Relaxed surfaces of PbBiFeHfO6 (R3)

Miller indices refer to the conventional cell with roughly a = 5.7 Å, c = 14.2 Å. A slab's termination, or an adsorbate's site, needn't be the most stable one. Unless it was free, the lattice is the bulk crystal's, which may come from another functional.

A (01-12) slab (6 Bi, 6 Fe, 6 Hf, 36 O and 6 Pb atoms), relaxed in r2SCAN+U with the first 20 atoms held:
60
Lattice="5.7893 0 0 0 11.4139 0 0 0 25.3797" pbc="T T F"
O 2.139 1.675 11.564
O 2.139 7.382 11.564
Hf 3.232 0 11.667
O 5.063 1.213 11.705
Fe 0.428 2.853 11.73
Hf 3.232 5.707 11.667
O 5.063 6.92 11.705
Fe 0.428 8.56 11.73
O 4.797 4.225 12.089
O 1.772 4.405 12.094
O 4.797 9.932 12.089
O 1.772 10.112 12.094
Bi 0.025 0 13.455
Bi 0.025 5.707 13.455
Pb 3.114 2.853 13.589
Pb 3.114 8.56 13.589
O 3.602 0.27 13.816
O 0.61 2.481 13.773
O 3.602 5.977 13.816
O 0.61 8.188 13.773
O 4.892 4.425 7.461
O 4.892 10.132 7.461
O 2.125 4.033 7.665
O 2.125 9.74 7.665
Hf 0.33 2.932 7.781
Fe 3.353 5.57 7.801
Hf 0.33 8.639 7.781
Fe 3.353 11.277 7.801
O 4.599 1.542 7.87
O 4.599 7.249 7.87
O 1.876 1.325 7.953
O 1.876 7.032 7.953
Bi 3.088 2.661 9.18
Bi 3.088 8.368 9.18
O 0.433 3.085 9.702
O 3.538 5.423 9.688
O 0.433 8.791 9.702
O 3.538 11.13 9.688
Pb 0.225 0.024 9.76
Pb 0.225 5.731 9.76
O 5.3 4.678 15.547
O 5.3 10.385 15.547
O 2.388 3.924 15.642
O 2.388 9.631 15.642
Fe 3.307 0.074 15.827
Hf 0.403 2.83 15.774
Fe 3.307 5.781 15.827
Hf 0.403 8.537 15.774
O 1.759 1.221 16.107
O 4.55 1.734 16.139
O 1.759 6.928 16.107
O 4.55 7.441 16.139
Bi 2.987 3.075 17.55
Bi 2.987 8.782 17.55
O 0.812 3.381 17.747
O 3.608 5.137 17.673
Pb 0.135 5.625 17.684
O 0.812 9.087 17.747
O 3.608 10.844 17.673
Pb 0.135 11.332 17.684

A (01-12) slab (6 Bi, 6 Fe, 6 Hf, 36 O and 6 Pb atoms), relaxed in r2SCAN+U with the first 24 atoms held:
60
Lattice="5.7893 0 0 0 11.4139 0 0 0 27.1915" pbc="T T F"
Bi 2.838 2.853 11.564
Bi 2.838 8.56 11.564
Pb 0.138 0 11.698
Pb 0.138 5.707 11.698
O 0.626 3.123 11.925
O 3.423 5.335 11.882
O 0.626 8.83 11.925
O 3.423 11.041 11.882
O 2.139 1.675 13.736
O 2.139 7.382 13.736
Hf 3.232 0 13.84
Hf 3.232 5.707 13.84
O 5.063 1.213 13.877
Fe 0.428 2.853 13.903
O 5.063 6.92 13.877
Fe 0.428 8.56 13.903
O 4.797 4.225 14.261
O 1.772 4.405 14.267
O 4.797 9.932 14.261
O 1.772 10.112 14.267
Bi 0.025 0 15.628
Bi 0.025 5.707 15.628
Pb 3.114 2.853 15.762
Pb 3.114 8.56 15.762
Pb 2.851 2.438 7.597
Bi 5.383 5.701 7.589
O 0.682 2.566 7.781
Pb 3.315 9.444 7.785
O 0.119 7.707 7.928
O 3.026 0.241 7.971
O 3.403 6.024 7.955
O 5.24 4.688 9.509
O 4.768 10.052 9.538
Hf 0.333 2.814 9.663
O 2.282 3.935 9.747
Hf 0.227 8.481 9.749
O 2.061 9.666 9.724
Fe 3.18 5.756 9.847
Fe 3.26 0.094 9.872
O 4.548 1.623 10.107
O 1.779 1.352 10.28
O 1.763 7.022 10.283
O 4.532 7.258 10.379
O 0.458 2.395 15.865
O 3.578 6.133 15.916
O 3.6 0.195 15.97
O 0.681 8.186 16.099
O 1.797 4.368 17.555
O 4.794 4.435 17.61
Fe 3.226 5.499 17.713
Hf 0.368 2.798 17.779
Fe 3.281 0.329 17.914
Hf 0.834 8.652 18.029
O 1.907 1.546 18.07
O 4.976 9.838 18.104
O 4.773 1.435 18.202
O 2.699 7.316 18.352
O 2.277 10.032 18.396
O 5.628 7.509 19.269
Bi 3.861 8.681 19.528

A (0001) slab (6 Bi, 6 Fe, 6 Hf, 36 O and 6 Pb atoms), relaxed in r2SCAN+U with the first 24 atoms held:
60
Lattice="5.707 0 0 0 9.8847 0 0 0 28.6301" pbc="T T F"
Fe 0 0 11.61
Fe 2.853 4.942 11.61
Bi 0 3.295 12.26
Bi 2.853 8.237 12.26
O 4.156 0.466 12.922
O 1.179 1.111 12.922
O 3.226 3.366 12.922
O 1.302 5.408 12.922
O 4.032 6.053 12.922
O 0.372 8.309 12.922
Hf 2.853 1.647 13.879
Hf 0 6.59 13.879
Pb 0 0 14.876
Pb 2.853 4.942 14.876
O 2.584 0.092 15.406
O 4.336 2.192 15.406
O 1.641 2.659 15.406
O 5.437 5.034 15.406
O 1.482 7.134 15.406
O 4.494 7.601 15.406
Fe 0 3.295 16.37
Fe 2.853 8.237 16.37
Bi 2.853 1.647 17.02
Bi 0 6.59 17.02
Bi 0 -0.001 7.261
Bi 2.853 4.942 7.261
O 0.799 1.695 8.176
O 3.922 3.402 8.176
O 0.985 4.787 8.176
O 3.653 6.638 8.176
O 1.069 8.344 8.176
O 3.839 9.729 8.176
Hf 0 3.295 9.123
Hf 2.853 8.237 9.123
Pb 2.853 1.647 10.059
Pb 0 6.59 10.059
O 5.304 1.77 10.645
O 1.521 3.708 10.645
O 4.587 4.405 10.645
O 2.451 6.712 10.645
O 4.375 8.65 10.645
O 1.734 9.348 10.645
O 0.397 1.712 17.65
O 3.25 6.654 17.65
O 4.137 3.743 17.651
O 1.172 4.43 17.651
O 1.284 8.685 17.651
O 4.026 9.372 17.651
Hf 0 0.001 18.732
Hf 2.853 4.944 18.732
Pb 5.706 3.298 19.557
Pb 2.852 8.24 19.557
O 1.567 0.489 20.026
O 4.498 1.111 20.025
O 2.496 3.346 20.032
O 4.42 5.431 20.026
O 1.645 6.054 20.025
O 5.349 8.288 20.032
Fe 2.853 1.65 20.472
Fe 5.706 6.592 20.472

A (11-20) slab (8 Bi, 8 Fe, 8 Hf, 48 O and 8 Pb atoms), relaxed in r2SCAN+U with the first 32 atoms held:
80
Lattice="9.8847 0 0 -3.2949 9.5204 0 0 0 26.7174" pbc="T T F"
O 8.146 4.261 11.759
O 1.556 9.022 11.759
Pb 0 0.032 12.028
Hf 3.295 1.029 12.028
Bi 6.59 2.648 12.028
Fe 0 3.298 12.028
Pb 3.295 4.792 12.028
Hf 6.59 5.789 12.028
Bi 0 7.408 12.028
Fe 3.295 8.058 12.028
O 1.576 1.986 12.401
O 4.871 6.746 12.401
O 8.774 1.986 13.207
O 2.184 6.746 13.207
O 4.477 1.986 13.33
O -2.113 6.746 13.33
O 6.045 4.261 13.51
O -0.544 9.022 13.51
O 0.636 4.261 13.669
O 3.931 9.022 13.669
O 3.203 4.261 14.612
O 6.498 9.022 14.612
Pb 4.942 0.032 14.882
Hf 8.237 1.029 14.882
Bi 1.647 2.648 14.882
Fe 4.942 3.298 14.882
Pb -1.647 4.792 14.882
Hf 1.647 5.789 14.882
Bi 4.942 7.408 14.882
Fe -1.647 8.058 14.882
O 6.519 1.986 15.254
O -0.071 6.746 15.254
O 8.984 2.075 7.593
Pb 8.289 4.071 7.646
O 2.394 6.835 7.593
Pb 1.699 8.831 7.646
O 0.514 4.378 8.089
O 3.809 9.138 8.089
O 3.242 4.162 8.825
O 6.537 8.922 8.825
Hf 8.145 1.124 9.071
O 6.568 2.413 9.146
Hf 1.555 5.884 9.07
O -0.022 7.173 9.146
Bi 1.474 2.736 9.163
Bi 4.769 7.496 9.163
Fe 4.792 3.256 9.446
Fe -1.798 8.016 9.446
O 3.784 1.965 10.339
O 7.079 6.725 10.339
O -0.47 1.952 10.466
O 2.825 6.712 10.466
O 1.146 4.251 10.661
O 4.441 9.011 10.661
O 5.495 4.272 10.889
O -1.094 9.032 10.889
O 3.776 1.93 15.988
O 7.071 6.691 15.988
O -0.532 2.15 16.086
O 2.763 6.91 16.086
O 1.176 4.297 16.387
O 4.471 9.057 16.387
O 5.661 4.266 16.548
O -0.928 9.026 16.548
Fe 0.024 3.292 17.449
Fe 3.319 8.052 17.449
O 8.298 4.271 17.727
O 1.708 9.031 17.727
Hf 3.189 1.231 17.782
Bi 6.492 2.831 17.834
Hf 6.484 5.991 17.782
Bi -0.098 7.592 17.834
O 1.369 2.023 18.17
O 4.664 6.783 18.17
O 4.343 2.548 18.699
O -2.247 7.308 18.699
O 6.063 4.53 19.215
O -0.527 9.29 19.215
Pb 3.89 4.651 19.272
Pb -2.699 9.411 19.272

A (11-23) slab (6 Bi, 6 Fe, 6 Hf, 36 O and 6 Pb atoms), relaxed in r2SCAN+U with the first 25 atoms held:
60
Lattice="5.7893 0 0 2.8129 9.4761 0 0 0 29.5487" pbc="T T F"
Bi 5.651 3.478 11.817
O 3.439 3.567 12.259
O 4.634 7.88 12.395
O 7.398 8.041 12.477
Hf 3.068 9.4 12.65
O 2.087 1.004 13.204
O 6.236 5.583 13.169
Pb 2.95 5.998 13.162
O 4.952 1.481 13.274
Fe 3.241 2.475 13.93
Bi 5.651 8.634 14.265
O 3.439 8.722 14.706
O 1.821 3.56 14.842
O 4.585 3.72 14.924
Hf 6.045 5.08 15.097
O 3.423 1.262 15.616
Pb 5.927 1.678 15.61
O 2.087 6.159 15.651
O 4.952 6.637 15.722
Fe 3.241 7.63 16.378
Bi 2.838 4.313 16.712
O 6.415 4.402 17.154
O 7.61 8.715 17.29
O 4.585 8.876 17.372
Hf 3.232 0.759 17.545
Pb 5.346 5.603 7.023
O 4.427 7.595 7.172
O 7.06 7.099 7.457
Hf 5.905 8.785 8.082
O 4.8 0.359 8.28
O 1.801 0.781 8.413
O 3.489 5.28 8.393
Bi 2.906 7.369 8.772
Fe 6.018 1.519 9.175
O 5.848 8.002 9.847
O 4.656 2.771 9.904
O 1.608 2.992 9.984
Hf 3.128 4.323 10.132
O 0.465 0.581 10.817
Pb 2.907 1.026 10.766
O 2.01 5.85 10.815
O 4.906 5.312 10.877
Fe 6.064 6.816 11.4
Pb 5.837 6.612 17.989
O 5.056 1.809 18.096
O 3.467 6.448 18.143
O 2.085 2.227 18.3
Fe 6.18 3.27 18.79
Bi 2.893 9.459 19.052
O 4.895 4.566 19.496
O 3.612 0.084 19.612
O 1.785 4.56 19.747
Hf 3.261 5.854 20.124
Fe 6.267 8.016 20.628
Pb 2.753 2.522 20.685
O 6.181 2.493 20.691
O 2.238 7.499 20.654
O 5 6.783 20.983
Bi 5.718 4.522 21.52
O 3.604 4.527 21.77
